Relaxed surfaces of Lu2O3 (R-3c)

Miller indices refer to the conventional cell with roughly a = 5.6 Å, c = 15.0 Å. A slab's termination, or an adsorbate's site, needn't be the most stable one. Unless it was free, the lattice is the bulk crystal's, which may come from another functional.

A (01-12) slab (12 Lu and 18 O atoms), relaxed in r2SCAN:
30
Lattice="5.6316 0 0 0 5.922 0 0 0 25.7944" pbc="T T F"
O 3.685 1.145 7.724
O 4.762 4.106 7.724
Lu 5.497 2.118 8.03
Lu 2.95 5.079 8.03
O 1.156 0.466 8.763
O 1.66 3.427 8.763
Lu 2.763 1.796 9.653
Lu 0.053 4.757 9.653
O 4.824 2.528 10.029
O 3.624 5.489 10.029
O 1.979 1.49 11.683
O 0.837 4.451 11.683
Lu 0.001 2.34 12.03
Lu 2.815 5.301 12.03
O 4.474 0.708 12.897
O 3.974 3.669 12.897
Lu 2.815 2.038 13.764
Lu 0.001 4.999 13.764
O 0.837 2.888 14.111
O 1.979 5.849 14.111
O 3.624 1.85 15.765
O 4.824 4.811 15.765
Lu 0.053 2.581 16.141
Lu 2.763 5.542 16.141
O 1.156 0.95 17.032
O 1.66 3.911 17.032
Lu 2.95 2.259 17.765
Lu 5.497 5.22 17.765
O 3.685 0.272 18.07
O 4.762 3.233 18.07

A (10-14) slab (32 Lu and 48 O atoms), relaxed in r2SCAN:
80
Lattice="9.9247 0 0 3.5336 9.2743 0 0 0 27.0555" pbc="T T F"
O 1.464 3.072 7.843
O 2.744 6.367 8.049
O 3.756 1.368 8.548
O 5.946 4.978 8.491
O 9.797 6.498 8.507
O 9.266 0.473 8.57
Lu 1.49 1.249 8.77
Lu 11.294 4.765 8.916
Lu 11.564 7.929 8.86
Lu 4.647 3.259 8.992
Lu 8.001 5.505 9.068
Lu 4.509 6.48 9.242
Lu 7.967 8.882 9.406
Lu 7.957 1.837 9.458
O 5.815 8.255 9.485
O 8.909 3.756 9.647
O 6.526 0.145 9.65
O 3.352 4.546 9.899
O 6.023 2.746 10.531
O 7.992 6.9 10.643
O 12.73 7.4 10.617
O 1.333 2.158 10.657
O 4.118 0.338 11.418
O 10.801 5.115 11.354
O 5.165 5.965 11.42
O 8.399 1.403 11.468
Lu 9.693 3.241 11.759
Lu 6.289 7.742 11.815
Lu 6.199 0.855 11.859
Lu 2.963 5.467 11.875
Lu 2.675 1.788 12.259
Lu 6.006 4.134 12.255
Lu 9.359 6.47 12.268
Lu 12.764 8.796 12.273
O 8.119 4.564 12.639
O 3.801 3.619 12.68
O 10.524 8.284 12.668
O 4.928 9.189 12.695
O 6.119 2.201 13.53
O 10.873 2.669 13.525
O 7.597 7.256 13.503
O 3.004 6.889 13.553
O 8.872 0.306 14.417
O 3.267 1.251 14.376
O 5.673 4.955 14.36
O 10.002 5.86 14.388
Lu 1.061 0.736 14.801
Lu 4.392 3.082 14.796
Lu 7.762 5.349 14.783
Lu 11.167 7.675 14.788
Lu 10.793 4.015 15.196
Lu 4.311 6.402 15.24
Lu 7.638 8.677 15.181
Lu 7.299 1.629 15.297
O 8.593 3.467 15.587
O 2.95 4.532 15.638
O 5.436 8.179 15.635
O 9.725 9.029 15.701
O 5.734 2.712 16.399
O 7.796 6.745 16.439
O 12.534 7.244 16.413
O 1.044 2.124 16.525
O 3.715 0.324 17.157
O 8.083 1.114 17.408
O 10.466 4.725 17.405
Lu 9.035 3.033 17.598
Lu 2.634 5.263 17.649
O 4.786 5.889 17.571
Lu 6.092 7.665 17.814
Lu 12.524 8.639 17.987
Lu 5.697 0.105 18.139
Lu 2.421 1.611 18.063
Lu 8.961 6.215 18.196
Lu 5.578 3.621 18.285
O 3.311 3.502 18.507
O 7.726 4.398 18.486
O 10.728 7.647 18.549
O 4.655 9.167 18.564
O 7.857 7.778 19.007
O 5.604 1.798 19.213

A (11-20) slab (16 Lu and 24 O atoms), relaxed in r2SCAN:
40
Lattice="5.922 0 0 0.5666 8.1525 0 0 0 26.0007" pbc="T T F"
O 3.386 6.114 7.798
O 0.927 0.864 8.111
O 5.278 3.212 8.111
Lu 4.824 1.202 8.813
Lu 1.382 2.874 8.813
Lu 4.888 5.194 8.813
Lu 1.884 7.034 8.813
O 1.197 4.946 9.552
O 5.575 7.283 9.552
O 3.103 2.038 9.935
O 0.142 2.038 10.481
O 4.152 4.913 10.795
O 2.62 7.316 10.795
Lu 1.796 1.15 11.607
Lu 4.41 2.926 11.607
Lu 2.028 5.246 11.569
Lu 4.744 6.983 11.569
O 3.908 0.833 12.414
O 2.297 3.243 12.414
O 0.425 6.114 12.755
O 3.386 6.114 13.246
O 0.947 0.833 13.587
O 5.258 3.243 13.587
Lu 4.757 1.15 14.394
Lu 1.449 2.926 14.394
Lu 4.989 5.246 14.431
Lu 1.783 6.983 14.431
O 1.191 4.913 15.205
O 5.581 7.316 15.205
O 3.103 2.038 15.52
O 0.142 2.038 16.066
O 4.158 4.946 16.449
O 2.614 7.283 16.449
Lu 1.863 1.202 17.188
Lu 4.343 2.874 17.188
Lu 1.927 5.194 17.187
Lu 4.845 7.034 17.187
O 3.888 0.864 17.89
O 2.317 3.212 17.89
O 0.425 6.114 18.202

A (11-23) slab (20 Lu and 30 O atoms), relaxed in r2SCAN:
50
Lattice="5.922 0 0 2.6777 9.3795 0 0 0 27.1239" pbc="T T F"
Lu 7.21 6.551 7.904
O 5.278 6.979 8.264
O 4.091 3.672 8.603
O 3.26 0.926 8.67
O 0.55 1.353 8.699
Lu 2.131 2.78 8.69
O 2.392 7.864 8.906
Lu 4.376 8.91 8.938
O 7.113 4.804 8.951
Lu 4.888 5.25 9.703
Lu 4.798 1.91 9.813
O 2.512 2.716 10.772
Lu 7.958 7.909 11.043
O 4.19 8.766 11.037
O 5.545 3.677 11.147
O 3.36 5.989 11.059
O 6.33 6.475 11.188
Lu 1.688 4.629 11.338
O 4.501 0.481 11.516
Lu 2.403 1.057 12.146
Lu 4.721 7.1 12.507
O 2.611 7.743 13.206
Lu 5.261 3.516 13.306
O 0.726 1.698 13.427
O 1.439 4.477 13.462
O 3.652 2.125 13.697
O 5.616 8.725 13.662
Lu 5.038 0.306 13.818
O 4.444 5.459 13.918
Lu 2.334 6.102 14.617
Lu 1.974 2.766 14.978
O 5.799 3.342 15.608
Lu 5.367 8.573 15.786
O 6.647 6.727 15.936
O 4.754 0.145 15.976
O 2.865 4.436 16.087
Lu 5.019 5.292 16.081
O 3.695 7.213 16.065
O 1.865 1.106 16.351
Lu 5.502 1.913 17.311
Lu 8.089 7.952 17.421
Lu 2.679 4.292 18.186
O 4.663 5.338 18.218
O 5.864 8.397 18.173
Lu 2.246 1.043 18.434
O 3.827 2.469 18.425
O 0.286 0.15 18.52
O 1.118 2.896 18.454
O 1.777 6.223 18.86
Lu 5.767 6.651 19.22
